Relaxed structures: Fm-3m Ir(111) on P-3m1 MgO2H2(0001)

4 cells of Ir(111) on 3 of MgO2H2(0001), with [1-10] along [1-100]; the film is strained by −0.3% and −0.3% in the plane and +0.3% along its normal. The learned potential PET-MAD placed the film on the substrate, for up to three pairs of terminations. DFT then relaxed up to 6 Å on each side of the interface, with the rest of the substrate held and the rest of the film rigid, and the same atoms of each slab alone.

The interface (H24Ir24Mg12O24), relaxed in r2SCAN+rVV10:
84
Lattice="0 5.4035 0 -4.6796 -2.7018 0 0 0 44.8" pbc="T T F"
H -4.668 0.891 6.825
H -1.549 0.891 6.825
H -3.109 3.593 6.825
O -4.675 0.896 7.78
O -1.555 0.896 7.78
O -3.115 3.598 7.78
Mg -3.115 -0.004 8.804
Mg -4.675 2.698 8.804
Mg -1.555 2.698 8.804
O -4.673 -0.906 9.85
O -3.113 1.796 9.85
O -1.553 4.498 9.85
H -4.678 -0.904 10.809
H -3.118 1.798 10.809
H -1.558 4.5 10.809
H -3.12 -1.801 11.43
H -1.56 0.901 11.43
H 0 3.602 11.43
O -3.12 -1.801 12.395
O -1.56 0.901 12.395
O 0 3.602 12.395
Mg -3.12 0 13.433
Mg 0 0 13.433
Mg -1.56 2.702 13.433
O -1.56 -0.901 14.471
O -3.12 1.801 14.471
O 0 1.801 14.471
H -1.56 -0.901 15.435
H -3.12 1.801 15.435
H 0 1.801 15.435
H -3.12 -1.801 16.004
H -1.56 0.901 16.004
H 0 3.602 16.004
O -3.12 -1.801 16.969
O -1.56 0.901 16.969
O 0 3.602 16.969
Mg -3.12 0 18.006
Mg 0 0 18.006
Mg -1.56 2.702 18.006
O -1.56 -0.901 19.044
O -3.12 1.801 19.044
O 0 1.801 19.044
H -4.678 -0.975 20.003
H -1.495 -0.861 20.002
H -3.185 1.838 20.003
H -3.027 -1.748 20.635
H -1.648 0.958 20.634
H 0 3.501 20.634
O -3.104 -1.791 21.593
O -4.677 0.889 21.591
O -1.57 0.912 21.591
Mg -4.677 -2.698 22.578
Mg -3.117 0.003 22.665
Mg -1.558 2.705 22.667
O -4.677 -0.915 23.663
O -1.542 -0.888 23.663
O -3.133 1.812 23.663
H -1.419 -0.812 24.614
H -0.002 1.665 24.617
H -3.25 1.868 24.616
Ir -4.638 -2.661 26.966
Ir -2.303 -1.314 26.963
Ir -4.638 0.045 26.964
Ir -2.294 1.39 26.963
Ir -3.849 -1.292 29.138
Ir -1.508 0.055 29.137
Ir -3.846 1.409 29.138
Ir -1.508 2.759 29.136
Ir -3.063 0.065 31.341
Ir -0.724 1.416 31.34
Ir -3.063 2.767 31.34
Ir -0.724 4.117 31.34
Ir -4.627 -2.641 33.572
Ir -2.287 -1.29 33.572
Ir -4.627 0.061 33.572
Ir -2.287 1.411 33.572
Ir -3.845 -1.292 35.776
Ir -1.505 0.059 35.776
Ir -3.845 1.41 35.776
Ir -1.505 2.76 35.776
Ir -3.063 0.057 37.942
Ir -0.723 1.408 37.942
Ir -3.063 2.759 37.942
Ir -0.723 4.11 37.942

The strained slab of Fm-3m Ir(111) alone (Ir24), relaxed in r2SCAN+rVV10:
24
Lattice="0 5.4035 0 -4.6796 -2.7018 0 0 0 24" pbc="T T F"
Ir -4.638 -2.66 6.513
Ir -2.298 -1.309 6.513
Ir -4.638 0.041 6.513
Ir -2.298 1.392 6.513
Ir -3.848 -1.29 8.684
Ir -1.508 0.061 8.684
Ir -3.848 1.412 8.684
Ir -1.508 2.763 8.684
Ir -3.065 0.067 10.89
Ir -0.725 1.418 10.89
Ir -3.065 2.769 10.89
Ir -0.725 4.12 10.89
Ir -4.63 -2.641 13.12
Ir -2.291 -1.29 13.12
Ir -4.63 0.06 13.12
Ir -2.291 1.411 13.12
Ir -3.848 -1.292 15.323
Ir -1.508 0.058 15.323
Ir -3.848 1.409 15.323
Ir -1.508 2.76 15.323
Ir -3.067 0.057 17.49
Ir -0.727 1.408 17.49
Ir -3.067 2.759 17.49
Ir -0.727 4.11 17.49
